Relaxed structures from a DFT study of Ni substituting for Si at the coincidence interface of Si-terminated NiSi2(111) with Ti-terminated TiN(111)

They can include metastable forms and reference structures, such as a clean host or a free molecule. Learned potentials proposed many of the starting structures, and made any amorphous part.

A slab (N36Ni36Si69Ti48, net moment 7.3 μB), relaxed in r2SCAN with the first 45 atoms held:
189
Lattice="9.52 3.2978 0 -7.616 6.5957 0 0 0 36.29" pbc="T T F"
N 3.157 1.159 12.534
N 0.295 1.735 12.628
N 5.086 3.35 12.628
N -3.527 4.989 12.628
N -2.555 2.259 12.672
N 7.907 2.807 12.701
N 2.234 3.922 12.666
N -0.645 4.449 12.701
N -6.39 5.574 12.666
N 4.113 6.116 12.701
N 1.253 6.656 12.745
N -1.605 7.173 12.666
Ti 4.711 1.685 13.67
Ti 1.925 2.243 13.67
Ti -4.781 6.147 13.67
Ti -0.062 0.108 13.814
Ti 3.856 4.473 13.814
Ti -1.939 5.492 13.814
Ti -0.971 2.774 13.925
Ti -3.793 3.373 13.925
Ti 6.619 3.927 13.925
Ti 0.979 4.978 13.91
Ti 2.844 7.257 13.91
Ti -0.063 7.733 13.91
Si 1.121 2.339 15.942
Si 5.196 2.333 15.942
Si -4.462 5.402 15.942
Si 2.997 5.608 15.928
Si -0.526 5.669 15.928
Si 1.288 8.69 15.928
Si -2.555 2.259 15.977
Ni 3.157 1.159 16.403
Ni -0.691 1.114 16.601
Ni -2.496 4.445 16.601
Ni 5.042 4.515 16.601
Ni 1.219 4.474 16.86
Ni 3.159 7.717 16.86
Ni -0.619 7.776 16.86
Si -0.662 3.339 17.449
Si 3.169 3.348 17.356
Si 6.954 3.377 17.449
Si -6.36 6.671 17.356
Si -2.569 6.651 17.356
Si 5.083 6.656 17.449
Si 1.253 6.656 17.575
Ti -0.021 0.061 6.502
Ti 4.747 1.713 6.499
Ti 1.883 2.263 6.499
Ti -0.972 2.81 6.503
Ti -3.823 3.357 6.503
Ti 6.648 3.912 6.503
Ti 3.792 4.463 6.502
Ti 0.933 5.01 6.505
Ti -1.918 5.555 6.502
Ti -4.777 6.104 6.499
Ti 2.839 7.205 6.505
Ti -0.015 7.758 6.505
N 1.566 0.61 7.652
N -1.29 1.159 7.663
N 6.33 2.257 7.659
N 3.475 2.813 7.652
N 0.62 3.359 7.659
N -2.235 3.906 7.663
N -5.096 4.459 7.659
N 5.378 5.011 7.663
N 2.523 5.562 7.662
N -0.33 6.104 7.662
N -3.187 6.653 7.652
N 1.565 8.304 7.662
Ti 3.157 1.16 8.858
Ti 0.298 1.713 8.881
Ti -2.555 2.259 8.895
Ti 7.915 2.806 8.893
Ti 5.065 3.36 8.881
Ti 2.208 3.915 8.881
Ti -0.648 4.458 8.893
Ti -3.509 5.003 8.881
Ti -6.371 5.557 8.881
Ti 4.107 6.11 8.893
Ti 1.253 6.657 8.902
Ti -1.6 7.2 8.881
N 4.754 1.711 10.137
N 1.881 2.267 10.137
N -4.78 6.097 10.137
N -0.037 0.054 10.159
N -0.97 2.806 10.169
N -3.822 3.359 10.168
N 6.646 3.91 10.169
N 3.795 4.479 10.159
N 0.943 5.014 10.172
N -1.904 5.543 10.159
N 2.83 7.209 10.172
N -0.015 7.746 10.172
Ti 1.559 0.603 11.381
Ti 6.358 2.259 11.44
Ti 3.474 2.821 11.381
Ti 0.604 3.382 11.44
Ti -5.107 4.433 11.44
Ti -3.178 6.649 11.381
Ti -1.287 1.155 11.451
Ti -2.234 3.908 11.451
Ti 5.375 5.01 11.452
Ti 2.515 5.564 11.475
Ti -0.324 6.109 11.475
Ti 1.568 8.295 11.475
Si 3.151 1.161 18.835
Si -0.654 1.149 18.949
Si -2.543 4.463 18.943
Si 5.06 4.466 18.949
Si 1.251 4.466 19.098
Si 3.153 7.744 19.093
Si -0.646 7.755 19.095
Ni 3.189 3.334 19.742
Ni -2.603 6.65 19.73
Ni -6.357 6.681 19.73
Ni -0.674 3.332 19.79
Ni 6.956 3.388 19.791
Ni 5.104 6.654 19.781
Ni 1.251 6.657 19.906
Si 1.266 2.255 20.527
Si 3.19 5.545 20.544
Si -0.689 5.551 20.543
Si 5.066 2.244 20.552
Si -2.554 2.255 20.604
Si -4.473 5.561 20.553
Si 1.256 8.882 20.567
Si -0.661 3.339 22.122
Si 3.178 3.343 22.092
Si 6.961 3.372 22.128
Si -6.359 6.657 22.082
Si -2.585 6.659 22.082
Si 5.094 6.659 22.115
Si 1.252 6.659 22.183
Ni 1.262 2.242 22.846
Ni 5.071 2.249 22.891
Ni -2.553 2.254 22.94
Ni -4.472 5.556 22.896
Ni -0.698 5.558 22.853
Ni 3.199 5.553 22.854
Ni 1.253 8.877 22.897
Si 1.252 4.459 23.561
Si -0.639 1.169 23.705
Si 3.157 1.163 23.685
Si 5.065 4.446 23.706
Si -2.566 4.455 23.702
Si -0.649 7.749 23.689
Si 3.149 7.749 23.685
Si 1.256 2.252 25.204
Si -4.463 5.556 25.242
Si -0.667 5.555 25.209
Si 3.167 5.553 25.21
Si -2.545 2.262 25.278
Si 5.054 2.261 25.25
Si 1.253 8.851 25.257
Ni 1.249 4.458 25.762
Ni -0.644 1.177 26.023
Ni 3.159 1.169 26.004
Ni 5.047 4.443 26.022
Ni -2.557 4.453 26.018
Ni -0.638 7.746 26.007
Ni 3.144 7.748 26.002
Si 6.966 3.358 26.8
Si 5.041 6.646 26.79
Si -6.362 6.669 26.789
Si -2.545 6.651 26.79
Si -0.543 3.43 26.872
Si 3.034 3.421 26.872
Si 1.252 6.523 26.87
Ni 1.247 4.455 28.219
Si -0.671 1.147 28.385
Si 3.211 1.136 28.374
Si -2.606 4.416 28.38
Si 5.076 4.436 28.385
Si -0.651 7.775 28.377
Si 3.143 7.809 28.372
Ni -0.773 3.291 29.141
Ni 3.266 3.284 29.14
Ni 6.964 3.354 29.084
Ni -2.508 6.597 29.056
Ni 4.981 6.636 29.056
Ni -6.338 6.721 29.055
Ni 1.251 6.787 29.138
Si 1.249 2.408 29.574
Si -0.524 5.478 29.57
Si 3.018 5.478 29.57
Si 5.096 2.201 29.821
Si 6.891 5.549 29.819
Si -4.462 5.553 29.784
Si 1.28 8.913 29.818
